Relaxed crystal structures

ThPdPt2 (Cmcm), relaxed in r2SCAN:
{"group": "Cmcm", "cell": {"a": 5.884, "b": 10.293, "c": 9.88}, "sites": [["Th", "4a", 0, 0, 0], ["Th", "4c", 0, 0.3303, 0.25], ["Pd", "4b", 0, 0.5, 0], ["Pd", "4c", 0, 0.8211, 0.25], ["Pt", "8d", 0.25, 0.25, 0], ["Pt", "8g", 0.2377, 0.5839, 0.25]]}

ThIrPdPt (Pmmm), relaxed in r2SCAN:
{"group": "Pmmm", "cell": {"a": 4.174, "b": 4.117, "c": 4.235}, "sites": [["Th", "1a", 0, 0, 0], ["Pd", "1g", 0, 0.5, 0.5], ["Pt", "1d", 0.5, 0, 0.5], ["Ir", "1f", 0.5, 0.5, 0]]}

ThIrPd (I4/mmm), relaxed in r2SCAN:
{"group": "I4/mmm", "cell": {"a": 4.103, "c": 14.403}, "sites": [["Th", "4e", 0, 0, 0.1616], ["Ir", "4e", 0, 0, 0.3639], ["Pd", "4c", 0, 0.5, 0]]}

ThIrPd (I4/mmm), relaxed in r2SCAN:
{"group": "I4/mmm", "cell": {"a": 4.336, "c": 13.164}, "sites": [["Th", "4e", 0, 0, 0.1492], ["Pd", "4e", 0, 0, 0.3665], ["Ir", "4c", 0, 0.5, 0]]}

Th4Ir5Pd3 (Pmmm), relaxed in r2SCAN:
{"group": "Pmmm", "cell": {"a": 4.18, "b": 4.206, "c": 13.815}, "sites": [["Th", "2q", 0, 0, 0.1597], ["Th", "2t", 0.5, 0.5, 0.3351], ["Ir", "2q", 0, 0, 0.3641], ["Ir", "2t", 0.5, 0.5, 0.1281], ["Ir", "1e", 0, 0.5, 0], ["Pd", "1b", 0.5, 0, 0], ["Pd", "1d", 0.5, 0, 0.5], ["Pd", "1g", 0, 0.5, 0.5]]}

Th4Ir4Pd3Pt (Pmmm), relaxed in r2SCAN:
{"group": "Pmmm", "cell": {"a": 4.122, "b": 4.116, "c": 14.318}, "sites": [["Th", "2q", 0, 0, 0.1612], ["Th", "2t", 0.5, 0.5, 0.3377], ["Ir", "2q", 0, 0, 0.3646], ["Ir", "2t", 0.5, 0.5, 0.1355], ["Pt", "1e", 0, 0.5, 0], ["Pd", "1b", 0.5, 0, 0], ["Pd", "1d", 0.5, 0, 0.5], ["Pd", "1g", 0, 0.5, 0.5]]}

Th3Ir3Pd2 (Cmcm), relaxed in r2SCAN:
{"group": "Cmcm", "cell": {"a": 4.064, "b": 40.201, "c": 4.118}, "sites": [["Th", "4c", 0, 0.0393, 0.25], ["Th", "4c", 0, 0.3971, 0.25], ["Th", "4c", 0, 0.2817, 0.25], ["Ir", "4c", 0, 0.4737, 0.25], ["Ir", "4c", 0, 0.1101, 0.25], ["Ir", "4c", 0, 0.2089, 0.25], ["Pd", "4c", 0, 0.8402, 0.25], ["Pd", "4c", 0, 0.6599, 0.25]]}

Th2PaIr3Pd2 (Cmcm), relaxed in r2SCAN:
{"group": "Cmcm", "cell": {"a": 4.033, "b": 39.644, "c": 4.107}, "sites": [["Pa", "4c", 0, 0.0379, 0.25], ["Th", "4c", 0, 0.3991, 0.25], ["Th", "4c", 0, 0.2825, 0.25], ["Ir", "4c", 0, 0.4744, 0.25], ["Ir", "4c", 0, 0.1058, 0.25], ["Ir", "4c", 0, 0.2079, 0.25], ["Pd", "4c", 0, 0.8424, 0.25], ["Pd", "4c", 0, 0.6575, 0.25]]}

Th2PaIr3Pd2 (Cmcm), relaxed in PBE:
{"group": "Cmcm", "cell": {"a": 4.059, "b": 39.626, "c": 4.133}, "sites": [["Pa", "4c", 0, 0.0379, 0.25], ["Th", "4c", 0, 0.3993, 0.25], ["Th", "4c", 0, 0.2824, 0.25], ["Ir", "4c", 0, 0.4745, 0.25], ["Ir", "4c", 0, 0.1058, 0.25], ["Ir", "4c", 0, 0.2081, 0.25], ["Pd", "4c", 0, 0.8423, 0.25], ["Pd", "4c", 0, 0.6576, 0.25]]}

Th3Ir3Pd2 (Cmcm), relaxed in PBE:
{"group": "Cmcm", "cell": {"a": 4.09, "b": 40.139, "c": 4.146}, "sites": [["Th", "4c", 0, 0.0392, 0.25], ["Th", "4c", 0, 0.3974, 0.25], ["Th", "4c", 0, 0.2816, 0.25], ["Ir", "4c", 0, 0.4738, 0.25], ["Ir", "4c", 0, 0.11, 0.25], ["Ir", "4c", 0, 0.2091, 0.25], ["Pd", "4c", 0, 0.8402, 0.25], ["Pd", "4c", 0, 0.6599, 0.25]]}
